Relaxed surfaces of CaPd2Cu3 (P6/mmm)

Miller indices refer to the conventional cell with roughly a = 5.2 Å, c = 4.3 Å. A slab's termination, or an adsorbate's site, needn't be the most stable one. Unless it was free, the lattice is the bulk crystal's, which may come from another functional.

A (11-21) slab (8 Ca, 24 Cu and 16 Pd atoms), relaxed in RPBE:
48
Lattice="6.7871 0 0 -1.529 13.4878 0 0 0 23.9657" pbc="T T F"
Cu -1.229 13.209 7.811
Ca 4.851 1.735 8.655
Cu 1.301 1.793 8.689
Pd -0.017 4.109 8.688
Cu 4.383 5.192 8.697
Pd 1.982 6.303 8.679
Cu 0.598 8.538 8.709
Ca 4.056 8.495 8.697
Pd -0.78 10.785 8.661
Cu 3.627 11.977 8.703
Pd 1.208 13.037 8.67
Cu 2.401 3.913 9.704
Cu 1.64 10.656 9.72
Pd 2.797 1.571 10.836
Pd 4.796 3.8 10.842
Cu 0.39 2.71 10.864
Ca 0.014 6.051 10.897
Cu 3.404 6.065 10.859
Pd 2.018 8.293 10.857
Cu -0.396 9.411 10.866
Pd 4.011 10.534 10.854
Ca -0.759 12.798 10.87
Cu 2.619 12.805 10.875
Cu 5.166 1.453 11.972
Cu 4.393 8.194 11.994
Cu 3.168 0.235 13.099
Pd 0.754 1.354 13.109
Ca 2.758 3.596 13.069
Cu 6.155 3.582 13.107
Pd 4.764 5.847 13.124
Cu 2.382 6.937 13.101
Pd -0.025 8.075 13.13
Ca 2.002 10.337 13.095
Cu 5.411 10.329 13.091
Pd 4.019 12.601 13.112
Cu -0.397 12.478 14.245
Cu 0.371 5.734 14.261
Cu 2.174 1.108 15.256
Ca 5.503 1.152 15.268
Pd 0.79 3.344 15.287
Cu 5.176 4.455 15.268
Pd 2.789 5.538 15.278
Cu 1.471 7.854 15.276
Ca 4.708 7.911 15.31
Pd 0.036 10.098 15.296
Cu 4.403 11.157 15.263
Pd 2.023 12.349 15.305
Cu 2.472 9.926 16.155

A (11-21) slab with H added as an adsorbate (8 Ca, 24 Cu, 1 H and 16 Pd atoms), relaxed in RPBE with the first 25 atoms held:
49
Lattice="6.7871 0 0 -1.529 13.4878 0 0 0 23.9657" pbc="T T F"
Cu -1.229 13.209 6.561
Ca 4.851 1.735 7.405
Cu 1.301 1.793 7.439
Pd -0.017 4.109 7.438
Cu 4.383 5.192 7.447
Pd 1.982 6.303 7.429
Ca 4.056 8.495 7.447
Pd -0.78 10.785 7.411
Pd 1.208 13.037 7.42
Cu 0.598 8.538 7.459
Cu 3.627 11.977 7.453
Cu 2.401 3.913 8.454
Cu 1.64 10.656 8.47
Pd 2.797 1.571 9.586
Cu 0.39 2.71 9.614
Pd 4.796 3.8 9.592
Ca 0.014 6.051 9.647
Cu 3.404 6.065 9.609
Pd 2.018 8.293 9.607
Cu -0.396 9.411 9.616
Pd 4.011 10.534 9.604
Ca -0.759 12.798 9.62
Cu 2.619 12.805 9.625
Cu 5.166 1.453 10.722
Cu 4.393 8.194 10.744
Cu 3.163 0.244 11.849
Ca 2.76 3.586 11.815
Cu 6.158 3.584 11.85
Cu 5.405 10.324 11.838
Ca 1.976 10.355 11.815
Pd 0.748 1.347 11.859
Pd 4.761 5.845 11.871
Cu 2.381 6.941 11.855
Pd -0.016 8.084 11.924
Pd 4.008 12.6 11.855
Cu 0.367 5.738 13.021
Cu -0.389 12.48 12.974
Cu 2.172 1.105 14.002
Ca 5.494 1.149 14.015
Pd 0.78 3.339 14.039
Cu 5.181 4.438 14.011
Pd 2.798 5.482 14.005
Pd -0.002 10.127 14.042
Cu 4.395 11.197 14.011
Cu 1.485 7.836 14.061
Ca 4.689 7.898 14.074
Pd 2.012 12.319 14.05
Cu 2.475 9.946 14.913
H 2.511 8.341 15.305

A (11-21) slab with H added as an adsorbate (8 Ca, 24 Cu, 1 H and 16 Pd atoms), relaxed in RPBE with the first 25 atoms held:
49
Lattice="6.7871 0 0 -1.529 13.4878 0 0 0 23.9657" pbc="T T F"
Cu -1.229 13.209 6.561
Ca 4.851 1.735 7.405
Cu 1.301 1.793 7.439
Pd -0.017 4.109 7.438
Cu 4.383 5.192 7.447
Pd 1.982 6.303 7.429
Ca 4.056 8.495 7.447
Pd -0.78 10.785 7.411
Pd 1.208 13.037 7.42
Cu 0.598 8.538 7.459
Cu 3.627 11.977 7.453
Cu 2.401 3.913 8.454
Cu 1.64 10.656 8.47
Pd 2.797 1.571 9.586
Cu 0.39 2.71 9.614
Pd 4.796 3.8 9.592
Ca 0.014 6.051 9.647
Cu 3.404 6.065 9.609
Pd 2.018 8.293 9.607
Cu -0.396 9.411 9.616
Pd 4.011 10.534 9.604
Ca -0.759 12.798 9.62
Cu 2.619 12.805 9.625
Cu 5.166 1.453 10.722
Cu 4.393 8.194 10.744
Ca 2.77 3.597 11.826
Pd 4.798 5.849 11.841
Ca 1.999 10.335 11.844
Cu 5.411 10.319 11.844
Cu 3.167 0.239 11.853
Pd 0.753 1.348 11.857
Cu 6.168 3.585 11.857
Cu 2.397 6.939 11.851
Pd -0.019 8.068 11.877
Pd 4.014 12.593 11.865
Cu 0.39 5.731 13.002
Cu -0.398 12.461 12.987
Cu 2.148 1.069 14.018
Ca 5.507 1.127 14.029
Pd 0.791 3.321 14.021
Cu 5.204 4.452 14.037
Cu 1.474 7.85 14.009
Cu 4.401 11.147 14.013
Pd 2.782 5.533 14.085
Ca 4.71 7.902 14.058
Pd 0.029 10.087 14.053
Pd 2.02 12.338 14.052
Cu 2.466 9.917 14.898
H 3.845 4.469 14.965

A (11-21) slab with H added as an adsorbate (8 Ca, 24 Cu, 1 H and 16 Pd atoms), relaxed in RPBE with the first 25 atoms held:
49
Lattice="6.7871 0 0 -1.529 13.4878 0 0 0 23.9657" pbc="T T F"
Cu -1.229 13.209 6.561
Ca 4.851 1.735 7.405
Cu 1.301 1.793 7.439
Pd -0.017 4.109 7.438
Cu 4.383 5.192 7.447
Pd 1.982 6.303 7.429
Ca 4.056 8.495 7.447
Pd -0.78 10.785 7.411
Pd 1.208 13.037 7.42
Cu 0.598 8.538 7.459
Cu 3.627 11.977 7.453
Cu 2.401 3.913 8.454
Cu 1.64 10.656 8.47
Pd 2.797 1.571 9.586
Cu 0.39 2.71 9.614
Pd 4.796 3.8 9.592
Ca 0.014 6.051 9.647
Cu 3.404 6.065 9.609
Pd 2.018 8.293 9.607
Cu -0.396 9.411 9.616
Pd 4.011 10.534 9.604
Ca -0.759 12.798 9.62
Cu 2.619 12.805 9.625
Cu 5.166 1.453 10.722
Cu 4.393 8.194 10.744
Cu 3.168 0.235 11.844
Ca 2.753 3.6 11.815
Pd -0.02 8.052 11.846
Cu 5.427 10.328 11.846
Pd 0.758 1.349 11.857
Cu 6.154 3.578 11.855
Pd 4.769 5.844 11.871
Cu 2.393 6.963 11.873
Ca 1.986 10.338 11.851
Pd 4.024 12.594 11.857
Cu 0.373 5.728 13.012
Cu -0.392 12.46 12.996
Cu 2.17 1.11 13.998
Ca 5.502 1.163 14.01
Pd 0.79 3.348 14.042
Cu 5.169 4.44 14.018
Pd 2.795 5.542 14.022
Cu 4.378 11.133 13.999
Cu 1.435 7.827 14.056
Ca 4.725 7.896 14.052
Pd -0.013 10.102 14.127
Pd 2.033 12.378 14.051
Cu 2.46 9.957 14.91
H 0.979 9.037 15.22

A (11-21) slab with OH added as an adsorbate (8 Ca, 24 Cu, 1 H, 1 O and 16 Pd atoms), relaxed in RPBE with the first 25 atoms held:
50
Lattice="6.7871 0 0 -1.529 13.4878 0 0 0 23.9657" pbc="T T F"
Cu -1.229 13.209 6.561
Ca 4.851 1.735 7.405
Cu 1.301 1.793 7.439
Pd -0.017 4.109 7.438
Cu 4.383 5.192 7.447
Pd 1.982 6.303 7.429
Ca 4.056 8.495 7.447
Pd -0.78 10.785 7.411
Pd 1.208 13.037 7.42
Cu 0.598 8.538 7.459
Cu 3.627 11.977 7.453
Cu 2.401 3.913 8.454
Cu 1.64 10.656 8.47
Pd 2.797 1.571 9.586
Cu 0.39 2.71 9.614
Pd 4.796 3.8 9.592
Ca 0.014 6.051 9.647
Cu 3.404 6.065 9.609
Pd 2.018 8.293 9.607
Cu -0.396 9.411 9.616
Pd 4.011 10.534 9.604
Ca -0.759 12.798 9.62
Cu 2.619 12.805 9.625
Cu 5.166 1.453 10.722
Cu 4.393 8.194 10.744
Cu 3.155 0.228 11.837
Ca 2.788 3.593 11.8
Cu 6.196 3.613 11.835
Cu 2.383 6.944 11.837
Ca 1.997 10.337 11.834
Cu 5.397 10.332 11.839
Pd 0.737 1.36 11.868
Pd 4.767 5.84 11.91
Pd -0.03 8.086 11.871
Pd 4.006 12.611 11.876
Cu 0.335 5.746 13.032
Cu -0.404 12.464 12.972
Pd 0.937 3.348 13.95
Cu 2.15 1.053 13.999
Cu 5.173 4.384 14.046
Pd 2.757 5.608 14.009
Cu 1.457 7.871 14.019
Pd 0.026 10.098 14.043
Cu 4.397 11.148 14.01
Pd 2.018 12.325 14.028
Ca 4.718 7.918 14.072
Ca 5.537 1.166 14.217
Cu 2.461 9.927 14.906
O 4.683 2.923 15.274
H 3.805 3.094 15.651

A (10-10) slab (2 Ca, 6 Cu and 4 Pd atoms), relaxed in RPBE with the first 6 atoms held:
12
Lattice="4.3375 0 0 0 5.2202 0 0 0 22.5547" pbc="T T F"
Cu 2.169 2.61 6.336
Ca 0 0 6.382
Pd 0 2.61 7.697
Cu 2.169 1.305 8.52
Cu 2.169 3.915 8.52
Pd 0 0 9.274
Cu 2.169 0 10.777
Ca 0 2.61 10.782
Pd 0 0 12.436
Cu 2.169 1.339 12.92
Cu 2.169 3.881 12.92
Pd 0 2.61 13.614

A (10-10) slab with H added as an adsorbate (4 Ca, 12 Cu, 1 H and 8 Pd atoms), relaxed in RPBE with the first 12 atoms held:
25
Lattice="4.3375 5.2202 0 -4.3375 5.2202 0 0 0 22.5547" pbc="T T F"
Pd 0 2.61 6.438
Pd 0 7.83 6.438
Cu -2.169 3.882 7.132
Cu 2.169 3.882 7.132
Cu -2.169 6.559 7.132
Cu 2.169 6.559 7.132
Pd 0 0 7.614
Pd 0 5.22 7.614
Ca 0 2.61 9.274
Cu -2.169 5.22 9.274
Cu 2.169 5.22 9.274
Ca 0 7.83 9.274
Pd -0.006 5.197 10.772
Pd 0.006 10.417 10.772
Cu 2.169 3.864 11.442
Cu -2.169 3.915 11.545
Cu 2.169 6.483 11.524
Cu -2.169 6.47 11.682
Pd -0.009 2.567 12.302
Pd 0.009 7.788 12.302
Cu 2.169 2.849 13.745
Ca 0.144 5.151 13.704
Ca 4.194 5.151 13.704
Cu 2.169 7.823 13.683
H 2.169 4.112 14.784

A (10-10) slab with H added as an adsorbate (4 Ca, 12 Cu, 1 H and 8 Pd atoms), relaxed in RPBE with the first 12 atoms held:
25
Lattice="4.3375 5.2202 0 -4.3375 5.2202 0 0 0 22.5547" pbc="T T F"
Cu -2.169 2.61 6.336
Cu 2.169 2.61 6.336
Ca 0 0 6.382
Ca 0 5.22 6.382
Pd 0 2.61 7.697
Pd 0 7.83 7.697
Cu -2.169 3.915 8.52
Cu 2.169 3.915 8.52
Cu -2.169 6.525 8.52
Cu 2.169 6.525 8.52
Pd 0 0 9.274
Pd 0 5.22 9.274
Ca 0.005 2.607 10.781
Cu -2.17 5.211 10.773
Cu 2.169 5.227 10.779
Ca 0.006 7.826 10.782
Pd 0.011 5.232 12.426
Pd -4.317 5.236 12.463
Cu -2.17 3.867 12.903
Cu 2.188 3.862 12.891
Cu -2.154 6.556 12.939
Cu 2.166 6.519 13.025
Pd -0.001 2.664 13.63
Pd 0.004 7.822 13.633
H -0.551 1.035 13.867

A (10-10) slab with H added as an adsorbate (4 Ca, 12 Cu, 1 H and 8 Pd atoms), relaxed in RPBE with the first 12 atoms held:
25
Lattice="4.3375 5.2202 0 -4.3375 5.2202 0 0 0 22.5547" pbc="T T F"
Cu -2.169 2.61 6.336
Cu 2.169 2.61 6.336
Ca 0 0 6.382
Ca 0 5.22 6.382
Pd 0 2.61 7.697
Pd 0 7.83 7.697
Cu -2.169 3.915 8.52
Cu 2.169 3.915 8.52
Cu -2.169 6.525 8.52
Cu 2.169 6.525 8.52
Pd 0 0 9.274
Pd 0 5.22 9.274
Ca 0 2.612 10.78
Cu -2.167 5.22 10.774
Cu 2.167 5.22 10.774
Ca 0 7.822 10.781
Pd 0 5.237 12.435
Pd 0 0.026 12.456
Cu -2.179 3.873 12.899
Cu 2.179 3.873 12.899
Cu -2.167 6.551 12.965
Cu 2.167 6.551 12.965
Pd 0 2.663 13.639
Pd 0 7.828 13.629
H 0 0.985 13.944

A (10-10) slab with OH added as an adsorbate (4 Ca, 12 Cu, 1 H, 1 O and 8 Pd atoms), relaxed in RPBE with the first 12 atoms held:
26
Lattice="4.3375 5.2202 0 -4.3375 5.2202 0 0 0 22.5547" pbc="T T F"
Pd 0 2.61 6.438
Pd 0 7.83 6.438
Cu -2.169 3.882 7.132
Cu 2.169 3.882 7.132
Cu -2.169 6.559 7.132
Cu 2.169 6.559 7.132
Pd 0 0 7.614
Pd 0 5.22 7.614
Ca 0 2.61 9.274
Cu -2.169 5.22 9.274
Cu 2.169 5.22 9.274
Ca 0 7.83 9.274
Pd 0.006 0.011 10.779
Pd -0.006 5.232 10.779
Cu -2.169 3.932 11.524
Cu 2.169 6.522 11.503
Cu -2.169 6.572 11.455
Cu 2.169 3.971 11.631
Pd -0.013 2.64 12.304
Pd 0.013 7.86 12.304
Cu 2.169 7.695 13.677
Cu -2.169 7.778 13.707
Ca -4.132 5.265 13.756
Ca -0.206 5.265 13.756
O -2.169 5.893 14.921
H -2.169 6.11 15.868

A (10-10) slab with OH added as an adsorbate (4 Ca, 12 Cu, 1 H, 1 O and 8 Pd atoms), relaxed in RPBE with the first 12 atoms held:
26
Lattice="4.3375 5.2202 0 -4.3375 5.2202 0 0 0 22.5547" pbc="T T F"
Pd 0 2.61 6.438
Pd 0 7.83 6.438
Cu -2.169 3.882 7.132
Cu 2.169 3.882 7.132
Cu -2.169 6.559 7.132
Cu 2.169 6.559 7.132
Pd 0 0 7.614
Pd 0 5.22 7.614
Ca 0 2.61 9.274
Cu -2.169 5.22 9.274
Cu 2.169 5.22 9.274
Ca 0 7.83 9.274
Pd -4.322 5.22 10.783
Pd -0.015 5.22 10.783
Cu -2.169 3.894 11.504
Cu 2.169 3.94 11.514
Cu -2.169 6.546 11.504
Cu 2.169 6.501 11.514
Pd 0 2.61 12.318
Pd 0 7.83 12.318
Cu 2.169 2.761 13.675
Cu 2.169 7.679 13.675
Ca -4.1 5.22 13.798
Ca -0.238 5.22 13.798
O -2.168 5.22 15.043
H -2.169 5.22 16.013

A (11-21) slab (4 Ca, 12 Cu and 8 Pd atoms), relaxed in RPBE with the first 12 atoms held:
24
Lattice="6.7871 0 0 0.7645 6.7439 0 0 0 22.8475" pbc="T T F"
Cu 0.298 0.267 6.553
Pd 2.739 0.443 7.421
Cu 5.154 1.507 7.448
Pd 0.749 2.671 7.421
Cu 2.077 4.951 7.448
Ca 5.594 4.996 7.416
Cu 3.154 2.817 8.496
Ca 0.764 0.683 9.615
Cu 4.158 0.683 9.615
Pd 5.544 2.931 9.615
Cu 1.147 4.055 9.615
Pd 3.537 5.179 9.615
Cu 5.92 5.287 10.733
Ca 3.513 3.137 11.838
Pd 5.53 0.892 11.867
Cu 6.923 3.16 11.86
Pd 1.509 5.395 11.867
Cu 3.92 6.523 11.86
Cu 1.141 1.019 12.988
Pd 3.551 1.16 14.047
Cu 5.938 2.272 14.017
Pd 1.553 3.398 14.047
Cu 2.927 5.644 14.017
Ca 6.249 5.581 14.008

A (11-21) slab with CO added as an adsorbate (1 C, 4 Ca, 12 Cu, 1 O and 8 Pd atoms), relaxed in RPBE with the first 12 atoms held:
26
Lattice="6.7871 0 0 0.7645 6.7439 0 0 0 22.8475" pbc="T T F"
Cu 0.298 0.267 6.553
Pd 2.739 0.443 7.421
Cu 5.154 1.507 7.448
Pd 0.749 2.671 7.421
Cu 2.077 4.951 7.448
Ca 5.594 4.996 7.416
Cu 3.154 2.817 8.496
Ca 0.764 0.683 9.615
Cu 4.158 0.683 9.615
Pd 5.544 2.931 9.615
Cu 1.147 4.055 9.615
Pd 3.537 5.179 9.615
Cu 5.923 5.29 10.741
Ca 3.521 3.144 11.811
Pd 5.505 0.882 11.9
Cu 6.915 3.153 11.86
Pd 1.496 5.371 11.9
Cu 3.912 6.516 11.86
Cu 1.129 1.008 12.96
Cu 5.96 2.288 14.013
Ca 6.254 5.585 14.044
Cu 2.945 5.665 14.013
Pd 3.528 1.247 14.108
Pd 1.636 3.366 14.108
C 2.615 2.336 15.573
O 2.606 2.327 16.751

A (11-21) slab with CO added as an adsorbate (1 C, 4 Ca, 12 Cu, 1 O and 8 Pd atoms), relaxed in RPBE with the first 12 atoms held:
26
Lattice="6.7871 0 0 0.7645 6.7439 0 0 0 22.8475" pbc="T T F"
Cu 0.298 0.267 6.553
Pd 2.739 0.443 7.421
Cu 5.154 1.507 7.448
Pd 0.749 2.671 7.421
Cu 2.077 4.951 7.448
Ca 5.594 4.996 7.416
Cu 3.154 2.817 8.496
Ca 0.764 0.683 9.615
Cu 4.158 0.683 9.615
Pd 5.544 2.931 9.615
Cu 1.147 4.055 9.615
Pd 3.537 5.179 9.615
Cu 5.914 5.279 10.745
Pd 5.582 0.89 11.819
Ca 3.511 3.129 11.822
Cu 6.906 3.168 11.89
Pd 1.522 5.4 11.854
Cu 3.94 6.553 11.87
Cu 1.171 1.029 13
Pd 1.55 3.433 14.035
Ca 6.256 5.581 13.993
Cu 2.944 5.663 14
Cu 5.956 2.207 14.065
Pd 3.537 1.21 14.211
C 4.681 2.081 15.599
O 4.68 2.345 16.746

A (11-21) slab with CO added as an adsorbate (1 C, 4 Ca, 12 Cu, 1 O and 8 Pd atoms), relaxed in RPBE with the first 12 atoms held:
26
Lattice="6.7871 0 0 0.7645 6.7439 0 0 0 22.8475" pbc="T T F"
Cu 0.298 0.267 6.553
Pd 2.739 0.443 7.421
Cu 5.154 1.507 7.448
Pd 0.749 2.671 7.421
Cu 2.077 4.951 7.448
Ca 5.594 4.996 7.416
Cu 3.154 2.817 8.496
Ca 0.764 0.683 9.615
Cu 4.158 0.683 9.615
Pd 5.544 2.931 9.615
Cu 1.147 4.055 9.615
Pd 3.537 5.179 9.615
Cu 5.918 5.281 10.744
Ca 3.51 3.138 11.838
Pd 5.525 0.895 11.857
Cu 6.952 3.151 11.879
Pd 1.502 5.377 11.881
Cu 3.904 6.519 11.86
Cu 1.124 1.035 12.971
Pd 3.523 1.151 14.036
Cu 5.879 2.266 14.005
Ca 6.21 5.608 14.008
Cu 2.901 5.651 14.012
Pd 1.46 3.406 14.238
C 1.814 3.429 16.12
O 2.028 3.406 17.259
